Relaxed surfaces of GeMnCoNi (F-43m)

Miller indices refer to the conventional cell with roughly a = 5.7 Å. A slab's termination, or an adsorbate's site, needn't be the most stable one. Unless it was free, the lattice is the bulk crystal's, which may come from another functional.

A (110) slab (5 Co, 5 Ge, 5 Mn and 5 Ni atoms, net moment 25.6 μB), relaxed in RPBE:
20
Lattice="4.1336 0 0 0 5.8458 0 0 0 22.5473" pbc="T T F"
Mn 0 2.911 7.021
Ge 0 0.008 7.053
Co 2.067 1.344 7.288
Ni 2.067 4.473 7.28
Ge 2.067 2.923 9.145
Ni 0 1.47 9.22
Co 0 4.394 9.218
Mn 2.067 0.009 9.284
Ge 0 0.004 11.274
Co 2.067 1.504 11.274
Mn 0 2.929 11.274
Ni 2.067 4.342 11.274
Mn 2.067 0.009 13.263
Ni 0 1.47 13.328
Co 0 4.394 13.329
Ge 2.067 2.923 13.402
Co 2.067 1.344 15.26
Ni 2.067 4.473 15.267
Ge 0 0.008 15.494
Mn 0 2.911 15.526

A (110) slab with C added as an adsorbate (1 C, 10 Co, 10 Ge, 10 Mn and 10 Ni atoms, net moment 48.8 μB), relaxed in RPBE with the first 24 atoms held:
41
Lattice="4.1336 5.8458 0 -4.1336 5.8458 0 0 0 22.5473" pbc="T T F"
Ge 0 0.008 5.803
Mn 0 2.911 5.771
Ge 0 5.854 5.803
Mn 0 8.757 5.771
Ni -2.067 4.473 6.03
Ni 2.067 4.473 6.03
Co -2.067 7.189 6.038
Co 2.067 7.189 6.038
Ge -2.067 2.923 7.895
Ge 2.067 2.923 7.895
Ni 0 1.47 7.97
Co 0 4.394 7.968
Mn -2.067 5.855 8.034
Mn 2.067 5.855 8.034
Ni 0 7.316 7.97
Co 0 10.24 7.968
Ge 0 0.004 10.024
Mn 0 2.929 10.024
Ni -2.067 4.342 10.024
Ni 2.067 4.342 10.024
Ge 0 5.85 10.024
Co -2.067 7.35 10.024
Co 2.067 7.35 10.024
Mn 0 8.775 10.024
Mn -2.068 5.807 12.028
Mn 2.067 5.892 12.03
Ni 0.033 1.488 12.096
Co 0.037 4.377 12.109
Ni -0.035 7.332 12.099
Ge -2.067 8.764 12.105
Ge 2.066 8.768 12.116
Co -0.037 10.223 12.111
Ni -2.064 4.359 14.023
Co 2.07 7.318 14.007
Co -2.06 7.051 14.094
Ge 0.006 0.038 14.216
Ni 2.074 4.664 14.15
Ge 0.004 5.88 14.218
Mn 0.111 2.937 14.337
Mn -0.1 8.781 14.343
C -2.063 8.739 14.739

A (110) slab with O added as an adsorbate (10 Co, 10 Ge, 10 Mn, 10 Ni and 1 O atoms, net moment 50.6 μB), relaxed in RPBE with the first 24 atoms held:
41
Lattice="4.1336 5.8458 0 -4.1336 5.8458 0 0 0 22.5473" pbc="T T F"
Ge 0 0.008 5.803
Mn 0 2.911 5.771
Ge 0 5.854 5.803
Mn 0 8.757 5.771
Ni -2.067 4.473 6.03
Ni 2.067 4.473 6.03
Co -2.067 7.189 6.038
Co 2.067 7.189 6.038
Ge -2.067 2.923 7.895
Ge 2.067 2.923 7.895
Ni 0 1.47 7.97
Co 0 4.394 7.968
Mn -2.067 5.855 8.034
Mn 2.067 5.855 8.034
Ni 0 7.316 7.97
Co 0 10.24 7.968
Ge 0 0.004 10.024
Mn 0 2.929 10.024
Ni -2.067 4.342 10.024
Ni 2.067 4.342 10.024
Ge 0 5.85 10.024
Co -2.067 7.35 10.024
Co 2.067 7.35 10.024
Mn 0 8.775 10.024
Mn -2.067 5.826 12.028
Mn 2.067 5.879 12.028
Ni 0.02 1.493 12.1
Ge -2.067 2.926 12.137
Ge 2.067 2.923 12.086
Co 0.022 4.372 12.099
Ni -0.02 7.339 12.1
Co -0.022 10.218 12.099
Ni -2.067 4.393 14.026
Co 2.067 7.285 14.011
Ni 2.067 4.611 14.064
Co -2.067 7.078 14.06
Ge 0.002 0.014 14.208
Ge -0.002 5.86 14.208
Mn 0.117 2.912 14.412
Mn -0.117 8.758 14.412
O -2.067 8.732 15.085

A (110) slab with O added as an adsorbate (10 Co, 10 Ge, 10 Mn, 10 Ni and 1 O atoms, net moment 48.7 μB), relaxed in RPBE with the first 24 atoms held:
41
Lattice="4.1336 5.8458 0 -4.1336 5.8458 0 0 0 22.5473" pbc="T T F"
Ge 0 0.008 5.803
Mn 0 2.911 5.771
Ge 0 5.854 5.803
Mn 0 8.757 5.771
Ni -2.067 4.473 6.03
Ni 2.067 4.473 6.03
Co -2.067 7.189 6.038
Co 2.067 7.189 6.038
Ge -2.067 2.923 7.895
Ge 2.067 2.923 7.895
Ni 0 1.47 7.97
Co 0 4.394 7.968
Mn -2.067 5.855 8.034
Mn 2.067 5.855 8.034
Ni 0 7.316 7.97
Co 0 10.24 7.968
Ge 0 0.004 10.024
Mn 0 2.929 10.024
Ni -2.067 4.342 10.024
Ni 2.067 4.342 10.024
Ge 0 5.85 10.024
Co -2.067 7.35 10.024
Co 2.067 7.35 10.024
Mn 0 8.775 10.024
Mn -2.065 5.823 12.046
Mn 2.068 5.886 12.024
Ni 0.03 1.497 12.099
Ge 2.067 2.928 12.076
Co 0.022 4.372 12.094
Ni -0.026 7.346 12.103
Ge 2.07 8.76 12.128
Co -0.018 10.215 12.097
Ni -2.06 4.354 14.029
Ni 2.07 4.584 14.039
Co 2.075 7.274 14.023
Ge 0.01 5.841 14.191
Co -2.062 7.06 14.151
Ge 0.001 11.684 14.191
Mn 0.103 2.93 14.409
Mn -0.093 8.78 14.411
O -2.06 8.707 15.085

A (110) slab (10 Co, 10 Ge, 10 Mn and 10 Ni atoms, net moment 51.2 μB), relaxed in RPBE with the first 24 atoms held:
40
Lattice="4.1336 5.8458 0 -4.1336 5.8458 0 0 0 22.5473" pbc="T T F"
Ge 0 0.008 5.803
Mn 0 2.911 5.771
Ge 0 5.854 5.803
Mn 0 8.757 5.771
Ni -2.067 4.473 6.03
Ni 2.067 4.473 6.03
Co -2.067 7.189 6.038
Co 2.067 7.189 6.038
Ge -2.067 2.923 7.895
Ge 2.067 2.923 7.895
Ni 0 1.47 7.97
Co 0 4.394 7.968
Mn -2.067 5.855 8.034
Mn 2.067 5.855 8.034
Ni 0 7.316 7.97
Co 0 10.24 7.968
Ge 0 0.004 10.024
Mn 0 2.929 10.024
Ni -2.067 4.342 10.024
Ni 2.067 4.342 10.024
Ge 0 5.85 10.024
Co -2.067 7.35 10.024
Co 2.067 7.35 10.024
Mn 0 8.775 10.024
Mn -2.067 5.853 12.013
Mn 2.067 5.859 12.013
Ni 0.002 1.471 12.079
Ge -2.067 2.924 12.148
Co 0.002 4.395 12.081
Ni -0.002 7.317 12.079
Co -0.002 10.24 12.081
Ge 2.067 2.923 12.155
Ni -2.067 4.47 14.015
Ni 2.067 4.481 14.01
Co -2.067 7.191 14.006
Co 2.067 7.2 14.01
Ge 0 0.013 14.243
Ge 0 5.859 14.243
Mn 0.002 2.915 14.273
Mn -0.002 8.76 14.273
